Relaxed structures: P-3m1 Sb2Te(0001) on Fm-3m VN(100)

8 cells of Sb2Te(0001) on 15 of VN(100), with [11-20] along [011]; the film is strained by +0.8% and −3.0% in the plane and +2.1% along its normal. The learned potential PET-MAD placed the film on the substrate, for up to three pairs of terminations. DFT then relaxed up to 6 Å on each side of the interface, with the rest of the substrate held and the rest of the film rigid, and the same atoms of each slab alone.

The interface (90 N, 48 Sb, 24 Te and 90 V atoms), relaxed in r2SCAN+rVV10:
252
Lattice="8.6962 0 0 0 14.4937 0 0 0 43.2" pbc="T T F"
N 0.005 0.003 7.346
N 2.903 0.003 7.346
N 5.802 0.003 7.346
N 0.005 2.902 7.346
N 2.903 2.902 7.346
N 5.802 2.902 7.346
N 0.005 5.801 7.346
N 2.903 5.801 7.346
N 5.802 5.801 7.346
N 0.005 8.699 7.346
N 2.903 8.699 7.346
N 5.802 8.699 7.346
N 0.005 11.598 7.346
N 2.903 11.598 7.346
N 5.802 11.598 7.346
V 1.45 1.45 7.595
V 4.349 1.45 7.595
V 7.247 1.45 7.595
V 1.45 4.349 7.595
V 4.349 4.349 7.595
V 7.247 4.349 7.595
V 1.45 7.248 7.595
V 4.349 7.248 7.595
V 7.247 7.248 7.595
V 1.45 10.147 7.595
V 4.349 10.147 7.595
V 7.247 10.147 7.595
V 1.45 13.045 7.595
V 4.349 13.045 7.595
V 7.247 13.045 7.595
V 0.002 2.895 9.396
V 2.901 2.895 9.396
V 5.8 2.895 9.396
V 0.002 5.794 9.396
V 2.901 5.794 9.396
V 5.8 5.794 9.396
V 0.002 8.693 9.396
V 2.901 8.693 9.396
V 5.8 8.693 9.396
V 0.002 11.591 9.396
V 2.901 11.591 9.396
V 5.8 11.591 9.396
V 0.002 14.49 9.396
V 2.901 14.49 9.396
V 5.8 14.49 9.396
N 1.453 1.447 9.507
N 4.352 1.447 9.507
N 7.251 1.447 9.507
N 1.453 4.346 9.507
N 4.352 4.346 9.507
N 7.251 4.346 9.507
N 1.453 7.245 9.507
N 4.352 7.245 9.507
N 7.251 7.245 9.507
N 1.453 10.143 9.507
N 4.352 10.143 9.507
N 7.251 10.143 9.507
N 1.453 13.042 9.507
N 4.352 13.042 9.507
N 7.251 13.042 9.507
N 0 0 11.542
N 2.899 0 11.542
N 5.798 0 11.542
V 1.449 1.449 11.542
V 4.348 1.449 11.542
V 7.247 1.449 11.542
N 0 2.899 11.542
N 2.899 2.899 11.542
N 5.798 2.899 11.542
V 1.449 4.348 11.542
V 4.348 4.348 11.542
V 7.247 4.348 11.542
N 0 5.798 11.542
N 2.899 5.798 11.542
N 5.798 5.798 11.542
V 1.449 7.247 11.542
V 4.348 7.247 11.542
V 7.247 7.247 11.542
N 0 8.696 11.542
N 2.899 8.696 11.542
N 5.798 8.696 11.542
V 1.449 10.146 11.542
V 4.348 10.146 11.542
V 7.247 10.146 11.542
N 0 11.595 11.542
N 2.899 11.595 11.542
N 5.798 11.595 11.542
V 1.449 13.044 11.542
V 4.348 13.044 11.542
V 7.247 13.044 11.542
V 2.918 0.178 13.477
V 2.879 2.841 13.526
V 0.124 2.863 13.497
V 5.749 2.992 13.489
V 8.532 5.742 13.519
V 5.914 5.761 13.493
V 2.905 5.959 13.502
V 2.892 8.505 13.493
V 0.066 8.638 13.525
V 5.814 8.886 13.516
V 5.795 11.357 13.485
V 0.234 11.566 13.483
V 2.718 11.606 13.512
N 7.246 12.888 13.524
N 4.339 13.047 13.539
N 1.412 1.418 13.607
N 4.416 1.465 13.584
N 7.242 1.513 13.623
N 7.261 4.261 13.617
N 1.458 4.365 13.601
N 4.318 4.388 13.58
N 1.376 7.178 13.614
N 4.451 7.246 13.611
N 7.229 7.291 13.595
N 1.503 10.037 13.616
N 4.234 10.123 13.574
N 7.371 10.151 13.602
N 1.454 13.156 13.589
V 5.971 14.45 13.568
V 8.489 14.459 13.551
V 7.215 13.032 15.514
N 5.816 0.04 15.605
N 8.682 0.028 15.607
N 2.913 0.071 15.6
N 0.093 2.924 15.635
N 5.728 2.912 15.64
N 2.899 2.973 15.633
N 5.862 5.692 15.631
N 8.611 5.756 15.618
N 2.95 5.859 15.611
N 0.002 8.622 15.642
N 2.916 8.661 15.643
N 5.829 8.711 15.596
V 4.384 10.12 15.634
N 0.034 11.645 15.581
N 2.894 11.569 15.598
N 5.789 11.589 15.57
V 4.314 13.102 15.605
V 4.337 1.507 15.731
V 7.266 1.591 15.742
V 4.484 7.173 15.733
V 7.133 7.18 15.747
V 1.363 10.122 15.717
V 7.347 10.122 15.703
V 1.543 13.124 15.67
V 1.462 1.508 15.77
V 7.259 4.125 15.838
V 1.482 4.514 15.783
V 4.352 4.48 15.8
V 1.411 7.125 15.763
V 5.825 0.043 17.508
V 8.603 0.001 17.507
V 3.036 8.672 17.529
V 5.801 8.808 17.548
V 5.739 11.53 17.481
V 0.104 11.583 17.486
V 2.8 11.609 17.496
V 2.856 2.842 17.561
V 5.779 2.79 17.632
V 2.849 5.669 17.636
V 0.157 5.777 17.561
V 5.816 5.967 17.63
V 8.673 8.879 17.619
N 7.235 13.015 17.569
V 2.872 14.279 17.566
N 4.289 1.376 17.74
V 0.009 2.771 17.651
N 7.249 4.351 17.745
N 7.303 7.312 17.717
N 4.301 10.183 17.705
N 4.378 13.005 17.686
N 1.47 1.352 17.789
N 7.237 1.42 17.84
N 1.43 4.265 17.833
N 4.372 4.314 17.769
N 1.481 7.278 17.752
N 4.367 7.272 17.782
N 1.514 10.11 17.777
N 7.243 10.24 17.78
N 1.368 13.044 17.753
Sb 2.668 13.284 20.549
Sb 0.341 2.42 20.588
Sb 4.888 2.469 20.602
Sb 2.646 5.951 20.568
Sb 6.796 6.065 20.588
Sb 0.329 9.52 20.56
Sb 4.863 9.644 20.603
Sb 6.878 13.356 20.563
Sb 2.605 1.262 22.032
Sb 0.377 4.867 22.039
Sb 2.6 8.433 22.022
Sb 0.417 12.075 21.971
Sb 6.953 1.219 22.22
Sb 4.754 4.825 22.211
Sb 6.92 8.432 22.228
Sb 4.782 12.105 22.167
Sb 0.426 0.046 24.474
Sb 4.76 0.044 24.487
Sb 2.573 3.678 24.487
Sb 6.936 3.672 24.504
Sb 0.422 7.301 24.497
Sb 4.759 7.294 24.511
Sb 2.583 10.926 24.475
Sb 6.939 10.917 24.494
Sb 0.414 2.488 26.039
Sb 4.762 2.488 26.039
Sb 2.588 6.111 26.039
Sb 6.936 6.111 26.039
Sb 0.414 9.735 26.039
Sb 4.762 9.735 26.039
Sb 2.588 13.358 26.039
Sb 6.936 13.358 26.039
Te 2.588 1.233 28.679
Te 6.936 1.233 28.679
Te 0.413 4.856 28.679
Te 4.762 4.856 28.679
Te 2.588 8.479 28.679
Te 6.936 8.479 28.679
Te 0.413 12.103 28.679
Te 4.762 12.103 28.679
Sb 0.414 0.042 30.394
Sb 4.762 0.042 30.394
Sb 2.588 3.665 30.394
Sb 6.936 3.665 30.394
Sb 0.414 7.289 30.394
Sb 4.762 7.289 30.394
Sb 2.588 10.912 30.394
Sb 6.936 10.912 30.394
Te 0.412 2.511 32.339
Te 4.761 2.511 32.339
Te 2.587 6.135 32.339
Te 6.935 6.135 32.339
Te 0.412 9.758 32.339
Te 4.761 9.758 32.339
Te 2.587 13.381 32.339
Te 6.935 13.381 32.339
Sb 2.591 1.344 34.324
Sb 6.939 1.344 34.324
Sb 0.417 4.968 34.324
Sb 4.765 4.968 34.324
Sb 2.591 8.591 34.324
Sb 6.939 8.591 34.324
Sb 0.417 12.214 34.324
Sb 4.765 12.214 34.324
Te 0.416 0.165 36.021
Te 4.764 0.165 36.021
Te 2.59 3.788 36.021
Te 6.939 3.788 36.021
Te 0.416 7.412 36.021
Te 4.764 7.412 36.021
Te 2.59 11.035 36.021
Te 6.939 11.035 36.021

The slab of Fm-3m VN(100) alone (90 N and 90 V atoms), relaxed in r2SCAN+rVV10:
180
Lattice="8.6962 0 0 0 14.4937 0 0 0 24" pbc="T T F"
N 0.005 0.003 6.768
N 2.903 0.003 6.768
N 5.802 0.003 6.768
N 0.005 2.902 6.768
N 2.903 2.902 6.768
N 5.802 2.902 6.768
N 0.005 5.801 6.768
N 2.903 5.801 6.768
N 5.802 5.801 6.768
N 0.005 8.699 6.768
N 2.903 8.699 6.768
N 5.802 8.699 6.768
N 0.005 11.598 6.768
N 2.903 11.598 6.768
N 5.802 11.598 6.768
V 1.45 1.45 7.016
V 4.349 1.45 7.016
V 7.247 1.45 7.016
V 1.45 4.349 7.016
V 4.349 4.349 7.016
V 7.247 4.349 7.016
V 1.45 7.248 7.016
V 4.349 7.248 7.016
V 7.247 7.248 7.016
V 1.45 10.147 7.016
V 4.349 10.147 7.016
V 7.247 10.147 7.016
V 1.45 13.045 7.016
V 4.349 13.045 7.016
V 7.247 13.045 7.016
V 0.002 2.895 8.818
V 2.901 2.895 8.818
V 5.8 2.895 8.818
V 0.002 5.794 8.818
V 2.901 5.794 8.818
V 5.8 5.794 8.818
V 0.002 8.693 8.818
V 2.901 8.693 8.818
V 5.8 8.693 8.818
V 0.002 11.591 8.818
V 2.901 11.591 8.818
V 5.8 11.591 8.818
V 0.002 14.49 8.818
V 2.901 14.49 8.818
V 5.8 14.49 8.818
N 1.453 1.447 8.929
N 4.352 1.447 8.929
N 7.251 1.447 8.929
N 1.453 4.346 8.929
N 4.352 4.346 8.929
N 7.251 4.346 8.929
N 1.453 7.245 8.929
N 4.352 7.245 8.929
N 7.251 7.245 8.929
N 1.453 10.143 8.929
N 4.352 10.143 8.929
N 7.251 10.143 8.929
N 1.453 13.042 8.929
N 4.352 13.042 8.929
N 7.251 13.042 8.929
N 0 0 10.964
N 2.899 0 10.964
N 5.798 0 10.964
V 1.449 1.449 10.964
V 4.348 1.449 10.964
V 7.247 1.449 10.964
N 0 2.899 10.964
N 2.899 2.899 10.964
N 5.798 2.899 10.964
V 1.449 4.348 10.964
V 4.348 4.348 10.964
V 7.247 4.348 10.964
N 0 5.798 10.964
N 2.899 5.798 10.964
N 5.798 5.798 10.964
V 1.449 7.247 10.964
V 4.348 7.247 10.964
V 7.247 7.247 10.964
N 0 8.696 10.964
N 2.899 8.696 10.964
N 5.798 8.696 10.964
V 1.449 10.146 10.964
V 4.348 10.146 10.964
V 7.247 10.146 10.964
N 0 11.595 10.964
N 2.899 11.595 10.964
N 5.798 11.595 10.964
V 1.449 13.044 10.964
V 4.348 13.044 10.964
V 7.247 13.044 10.964
V 2.872 0.123 12.92
V 2.783 2.836 12.919
V 0.15 2.898 12.925
V 5.795 3.102 12.915
V 5.802 5.629 12.931
V 2.926 5.775 12.913
V 0.059 5.978 12.933
V 0.033 8.464 12.895
V 3.056 8.727 12.91
V 5.787 11.402 12.894
V 2.683 11.624 12.934
V 8.417 14.48 12.909
N 1.381 1.383 13.045
N 4.357 1.472 13.003
N 7.208 1.562 13.014
N 4.26 4.318 13.032
N 1.445 4.396 13.049
N 7.361 4.364 13.001
N 4.377 7.196 13.027
N 7.169 7.22 13.023
N 1.583 7.266 13.045
V 5.737 8.726 12.966
N 1.448 10.033 13.032
N 7.303 10.088 12.999
N 4.297 10.194 13.042
V 0.183 11.553 12.951
N 7.212 12.903 12.976
N 4.324 13.045 12.975
N 1.399 13.148 13.02
V 5.925 14.481 12.974
N 5.768 0 15.014
N 8.591 0.024 14.99
N 5.738 2.899 15.009
V 7.207 4.269 15.049
N 5.817 5.806 15.044
N 8.66 5.805 15.039
N 0.025 8.646 15.021
N 5.767 8.753 15.034
N 5.877 11.53 14.993
N 2.814 11.634 15.009
N 0.028 11.667 15.004
V 7.172 13.033 15.018
N 2.987 14.475 15.025
V 4.324 1.465 15.13
V 7.201 1.518 15.105
N 0.036 2.88 15.067
N 2.855 2.89 15.061
V 4.361 4.37 15.146
N 2.895 5.793 15.081
V 4.349 7.23 15.124
V 7.2 7.308 15.119
N 2.927 8.733 15.089
V 1.383 10.146 15.134
V 7.395 10.128 15.101
V 4.409 12.916 15.084
V 1.444 13.24 15.106
V 1.439 1.306 15.169
V 1.418 4.396 15.173
V 1.479 7.253 15.164
V 4.345 10.306 15.159
V 5.783 0.141 16.917
V 5.789 2.813 16.949
V 0.088 5.736 16.942
V 5.826 8.65 16.927
V 0.064 11.513 16.914
V 2.778 11.567 16.929
V 5.66 11.628 16.926
V 8.665 14.472 16.925
V 2.892 0.031 16.955
V 0.068 2.937 16.968
V 2.911 2.925 16.965
V 2.807 5.724 16.996
V 5.783 5.932 16.957
V 8.661 8.629 16.965
V 2.98 8.706 16.989
N 7.252 4.348 17.108
N 7.21 13.043 17.073
N 4.327 13.076 17.147
N 1.442 1.446 17.24
N 7.28 1.474 17.215
N 4.369 4.365 17.198
N 1.475 7.244 17.245
N 4.327 7.248 17.235
N 7.275 7.218 17.226
N 1.448 10.077 17.24
N 7.254 10.146 17.155
N 4.343 10.16 17.226
N 1.421 13.052 17.188
N 4.311 1.476 17.263
N 1.463 4.314 17.32

The strained slab of P-3m1 Sb2Te(0001) alone (48 Sb and 24 Te atoms), relaxed in r2SCAN+rVV10:
72
Lattice="8.6962 0 0 0 14.4937 0 0 0 28.8" pbc="T T F"
Sb 0.226 2.654 6.658
Sb 4.573 2.655 6.658
Sb 2.399 6.278 6.658
Sb 6.748 6.278 6.658
Sb 0.226 9.901 6.657
Sb 4.573 9.901 6.658
Sb 2.399 13.524 6.658
Sb 6.748 13.525 6.658
Sb 2.4 1.466 8.199
Sb 6.747 1.467 8.199
Sb 0.226 5.09 8.199
Sb 4.574 5.09 8.199
Sb 2.4 8.713 8.2
Sb 6.748 8.714 8.199
Sb 0.225 12.336 8.199
Sb 4.574 12.337 8.199
Sb 0.224 0.294 10.579
Sb 4.572 0.294 10.579
Sb 2.398 3.918 10.579
Sb 6.746 3.918 10.579
Sb 0.224 7.541 10.579
Sb 4.572 7.541 10.579
Sb 2.398 11.165 10.579
Sb 6.746 11.165 10.579
Sb 0.224 2.734 12.116
Sb 4.572 2.734 12.116
Sb 2.398 6.358 12.116
Sb 6.746 6.358 12.116
Sb 0.224 9.981 12.116
Sb 4.572 9.981 12.116
Sb 2.398 13.605 12.116
Sb 6.746 13.605 12.116
Te 2.398 1.479 14.756
Te 6.746 1.479 14.756
Te 0.224 5.103 14.756
Te 4.572 5.103 14.756
Te 2.398 8.726 14.756
Te 6.746 8.726 14.756
Te 0.224 12.35 14.756
Te 4.572 12.35 14.756
Sb 0.224 0.289 16.471
Sb 4.572 0.289 16.471
Sb 2.398 3.912 16.471
Sb 6.746 3.912 16.471
Sb 0.224 7.536 16.471
Sb 4.572 7.536 16.471
Sb 2.398 11.159 16.471
Sb 6.746 11.159 16.471
Te 0.223 2.758 18.416
Te 4.571 2.758 18.416
Te 2.397 6.381 18.416
Te 6.745 6.381 18.416
Te 0.223 10.005 18.416
Te 4.571 10.005 18.416
Te 2.397 13.628 18.416
Te 6.745 13.628 18.416
Sb 2.401 1.591 20.401
Sb 6.749 1.591 20.401
Sb 0.227 5.214 20.401
Sb 4.575 5.214 20.401
Sb 2.401 8.838 20.401
Sb 6.749 8.838 20.401
Sb 0.227 12.461 20.401
Sb 4.575 12.461 20.401
Te 0.227 0.411 22.098
Te 4.575 0.411 22.098
Te 2.401 4.035 22.098
Te 6.749 4.035 22.098
Te 0.227 7.658 22.098
Te 4.575 7.658 22.098
Te 2.401 11.282 22.098
Te 6.749 11.282 22.098

The interface (90 N, 48 Sb, 24 Te and 90 V atoms), relaxed in r2SCAN+rVV10:
252
Lattice="8.6962 0 0 0 14.4937 0 0 0 43.2" pbc="T T F"
N 0.005 0.003 7.256
N 2.903 0.003 7.256
N 5.802 0.003 7.256
N 0.005 2.902 7.256
N 2.903 2.902 7.256
N 5.802 2.902 7.256
N 0.005 5.801 7.256
N 2.903 5.801 7.256
N 5.802 5.801 7.256
N 0.005 8.699 7.256
N 2.903 8.699 7.256
N 5.802 8.699 7.256
N 0.005 11.598 7.256
N 2.903 11.598 7.256
N 5.802 11.598 7.256
V 1.45 1.45 7.504
V 4.349 1.45 7.504
V 7.247 1.45 7.504
V 1.45 4.349 7.504
V 4.349 4.349 7.504
V 7.247 4.349 7.504
V 1.45 7.248 7.504
V 4.349 7.248 7.504
V 7.247 7.248 7.504
V 1.45 10.147 7.504
V 4.349 10.147 7.504
V 7.247 10.147 7.504
V 1.45 13.045 7.504
V 4.349 13.045 7.504
V 7.247 13.045 7.504
V 0.002 2.895 9.306
V 2.901 2.895 9.306
V 5.8 2.895 9.306
V 0.002 5.794 9.306
V 2.901 5.794 9.306
V 5.8 5.794 9.306
V 0.002 8.693 9.306
V 2.901 8.693 9.306
V 5.8 8.693 9.306
V 0.002 11.591 9.306
V 2.901 11.591 9.306
V 5.8 11.591 9.306
V 0.002 14.49 9.306
V 2.901 14.49 9.306
V 5.8 14.49 9.306
N 1.453 1.447 9.417
N 4.352 1.447 9.417
N 7.251 1.447 9.417
N 1.453 4.346 9.417
N 4.352 4.346 9.417
N 7.251 4.346 9.417
N 1.453 7.245 9.417
N 4.352 7.245 9.417
N 7.251 7.245 9.417
N 1.453 10.143 9.417
N 4.352 10.143 9.417
N 7.251 10.143 9.417
N 1.453 13.042 9.417
N 4.352 13.042 9.417
N 7.251 13.042 9.417
N 0 0 11.452
N 2.899 0 11.452
N 5.798 0 11.452
V 1.449 1.449 11.452
V 4.348 1.449 11.452
V 7.247 1.449 11.452
N 0 2.899 11.452
N 2.899 2.899 11.452
N 5.798 2.899 11.452
V 1.449 4.348 11.452
V 4.348 4.348 11.452
V 7.247 4.348 11.452
N 0 5.798 11.452
N 2.899 5.798 11.452
N 5.798 5.798 11.452
V 1.449 7.247 11.452
V 4.348 7.247 11.452
V 7.247 7.247 11.452
N 0 8.696 11.452
N 2.899 8.696 11.452
N 5.798 8.696 11.452
V 1.449 10.146 11.452
V 4.348 10.146 11.452
V 7.247 10.146 11.452
N 0 11.595 11.452
N 2.899 11.595 11.452
N 5.798 11.595 11.452
V 1.449 13.044 11.452
V 4.348 13.044 11.452
V 7.247 13.044 11.452
V 8.65 0.173 13.426
V 8.636 2.737 13.385
V 5.869 2.845 13.422
V 2.912 3.078 13.433
V 2.895 5.541 13.377
V 8.566 5.783 13.446
V 5.875 5.859 13.436
V 5.821 8.548 13.392
V 0.278 8.682 13.4
V 6 11.543 13.429
V 8.509 11.617 13.427
V 2.91 11.754 13.408
V 2.933 14.462 13.413
V 5.6 14.45 13.389
N 7.15 1.39 13.548
N 1.503 1.466 13.494
N 4.317 1.488 13.531
N 1.333 4.305 13.514
N 4.468 4.343 13.518
N 7.25 4.299 13.52
N 1.496 7.108 13.461
N 4.311 7.205 13.479
N 7.315 7.295 13.522
V 2.764 8.688 13.472
N 7.294 10.025 13.478
N 4.374 10.128 13.458
N 1.477 10.256 13.505
N 4.374 12.987 13.518
N 1.394 13.078 13.488
N 7.228 13.13 13.533
N 2.864 0.03 15.541
N 8.622 2.775 15.535
N 2.874 2.948 15.525
N 2.829 5.749 15.485
N 5.883 5.779 15.549
N 8.689 5.833 15.539
V 4.336 7.13 15.546
V 1.529 7.237 15.494
N 0.062 8.707 15.486
N 2.932 8.71 15.501
N 5.746 8.666 15.504
V 7.225 10.068 15.54
V 4.424 10.212 15.542
N 2.957 11.608 15.52
N 5.834 11.644 15.5
N 8.64 11.601 15.514
N 0.042 14.474 15.541
N 5.71 0.027 15.552
N 5.786 2.898 15.595
V 1.291 4.247 15.635
V 7.37 4.294 15.632
V 4.332 4.473 15.614
V 7.255 7.331 15.627
V 1.481 10.244 15.591
V 1.458 12.951 15.597
V 7.182 1.293 15.736
V 1.423 1.484 15.658
V 4.274 1.528 15.708
V 4.321 13.14 15.688
V 7.214 13.163 15.652
V 2.978 5.78 17.422
V 8.65 5.915 17.446
V 5.715 8.584 17.425
V 0.04 8.717 17.404
V 2.875 8.795 17.388
V 5.864 11.535 17.416
V 0.002 11.696 17.438
V 2.917 0.035 17.484
V 8.655 0.011 17.498
V 2.957 2.807 17.497
V 5.628 2.788 17.498
V 8.683 3.08 17.527
V 5.977 5.821 17.48
N 1.487 7.266 17.547
V 2.948 11.387 17.481
N 4.387 4.346 17.643
N 1.463 4.402 17.634
N 4.319 7.221 17.611
N 4.432 10.091 17.638
N 7.255 10.115 17.561
N 1.498 13.037 17.602
V 5.889 14.319 17.563
N 1.42 1.471 17.665
N 7.212 1.463 17.715
N 7.243 4.37 17.682
N 7.272 7.335 17.719
N 1.398 10.158 17.678
N 4.334 12.962 17.662
N 4.358 1.342 17.759
N 7.287 12.992 17.759
Te 3.371 3.164 20.582
Te 7.889 3.193 20.568
Te 5.622 6.744 20.597
Te 1.229 6.824 20.616
Te 3.363 10.504 20.592
Te 7.803 10.505 20.603
Te 1.195 14.14 20.563
Te 5.624 14.089 20.592
Sb 1.244 2.01 22.288
Sb 5.593 1.987 22.307
Sb 3.425 5.643 22.334
Sb 7.8 5.634 22.307
Sb 1.232 9.299 22.307
Sb 5.622 9.277 22.34
Sb 3.392 12.881 22.323
Sb 7.784 12.909 22.303
Te 5.579 11.724 24.237
Te 3.476 0.877 24.285
Te 7.75 0.882 24.297
Te 1.264 4.498 24.322
Te 5.59 4.489 24.309
Te 3.439 8.107 24.266
Te 7.75 8.118 24.258
Te 1.267 11.751 24.258
Sb 3.427 3.342 26.272
Sb 7.776 3.342 26.272
Sb 1.253 6.966 26.272
Sb 5.601 6.966 26.272
Sb 3.427 10.589 26.272
Sb 7.776 10.589 26.272
Sb 1.253 14.213 26.272
Sb 5.601 14.213 26.272
Te 1.255 2.154 27.987
Te 5.603 2.154 27.987
Te 3.429 5.777 27.987
Te 7.777 5.777 27.987
Te 1.255 9.401 27.987
Te 5.603 9.401 27.987
Te 3.429 13.024 27.987
Te 7.777 13.024 27.987
Sb 3.426 0.9 30.623
Sb 7.774 0.9 30.623
Sb 1.252 4.523 30.623
Sb 5.6 4.523 30.623
Sb 3.426 8.146 30.623
Sb 7.774 8.146 30.623
Sb 1.252 11.77 30.623
Sb 5.6 11.77 30.623
Sb 3.427 3.351 32.158
Sb 7.776 3.351 32.158
Sb 1.253 6.974 32.158
Sb 5.601 6.974 32.158
Sb 3.427 10.598 32.158
Sb 7.776 10.598 32.158
Sb 1.253 14.221 32.158
Sb 5.601 14.221 32.158
Sb 1.256 2.184 34.493
Sb 5.604 2.184 34.493
Sb 3.43 5.808 34.493
Sb 7.778 5.808 34.493
Sb 1.256 9.431 34.493
Sb 5.604 9.431 34.493
Sb 3.43 13.055 34.493
Sb 7.778 13.055 34.493
Sb 3.429 1.009 36.031
Sb 7.777 1.009 36.031
Sb 1.255 4.632 36.031
Sb 5.603 4.632 36.031
Sb 3.429 8.256 36.031
Sb 7.777 8.256 36.031
Sb 1.255 11.879 36.031
Sb 5.603 11.879 36.031

The strained slab of P-3m1 Sb2Te(0001) alone (48 Sb and 24 Te atoms), relaxed in r2SCAN+rVV10:
72
Lattice="8.6962 0 0 0 14.4937 0 0 0 28.8" pbc="T T F"
Te 3.632 3.095 6.682
Te 7.98 3.095 6.682
Te 1.458 6.718 6.682
Te 5.806 6.718 6.682
Te 3.632 10.341 6.682
Te 7.98 10.341 6.682
Te 1.458 13.965 6.682
Te 5.806 13.965 6.682
Sb 1.458 1.9 8.374
Sb 5.806 1.9 8.374
Sb 3.632 5.523 8.374
Sb 7.98 5.523 8.374
Sb 1.458 9.146 8.374
Sb 5.806 9.146 8.374
Sb 3.632 12.77 8.374
Sb 7.98 12.77 8.374
Te 3.631 0.748 10.359
Te 7.979 0.748 10.359
Te 1.457 4.371 10.359
Te 5.805 4.371 10.359
Te 3.631 7.995 10.359
Te 7.979 7.995 10.359
Te 1.457 11.618 10.359
Te 5.805 11.618 10.359
Sb 3.63 3.207 12.336
Sb 7.978 3.207 12.336
Sb 1.456 6.831 12.336
Sb 5.804 6.831 12.336
Sb 3.63 10.454 12.336
Sb 7.978 10.454 12.336
Sb 1.456 14.077 12.336
Sb 5.804 14.077 12.336
Te 1.457 2.018 14.051
Te 5.806 2.018 14.051
Te 3.631 5.642 14.051
Te 7.98 5.642 14.051
Te 1.457 9.265 14.051
Te 5.806 9.265 14.051
Te 3.631 12.889 14.051
Te 7.98 12.889 14.051
Sb 3.628 0.764 16.687
Sb 7.976 0.764 16.687
Sb 1.454 4.388 16.687
Sb 5.802 4.388 16.687
Sb 3.628 8.011 16.687
Sb 7.976 8.011 16.687
Sb 1.454 11.635 16.687
Sb 5.802 11.635 16.687
Sb 3.63 3.216 18.223
Sb 7.978 3.216 18.223
Sb 1.456 6.839 18.223
Sb 5.804 6.839 18.223
Sb 3.63 10.463 18.223
Sb 7.978 10.463 18.223
Sb 1.456 14.086 18.223
Sb 5.804 14.086 18.223
Sb 1.458 2.049 20.558
Sb 5.806 2.049 20.558
Sb 3.632 5.673 20.558
Sb 7.981 5.673 20.558
Sb 1.458 9.296 20.558
Sb 5.806 9.296 20.558
Sb 3.632 12.919 20.558
Sb 7.981 12.919 20.558
Sb 3.631 0.874 22.095
Sb 7.979 0.874 22.095
Sb 1.457 4.497 22.095
Sb 5.805 4.497 22.095
Sb 3.631 8.121 22.095
Sb 7.979 8.121 22.095
Sb 1.457 11.744 22.095
Sb 5.805 11.744 22.095
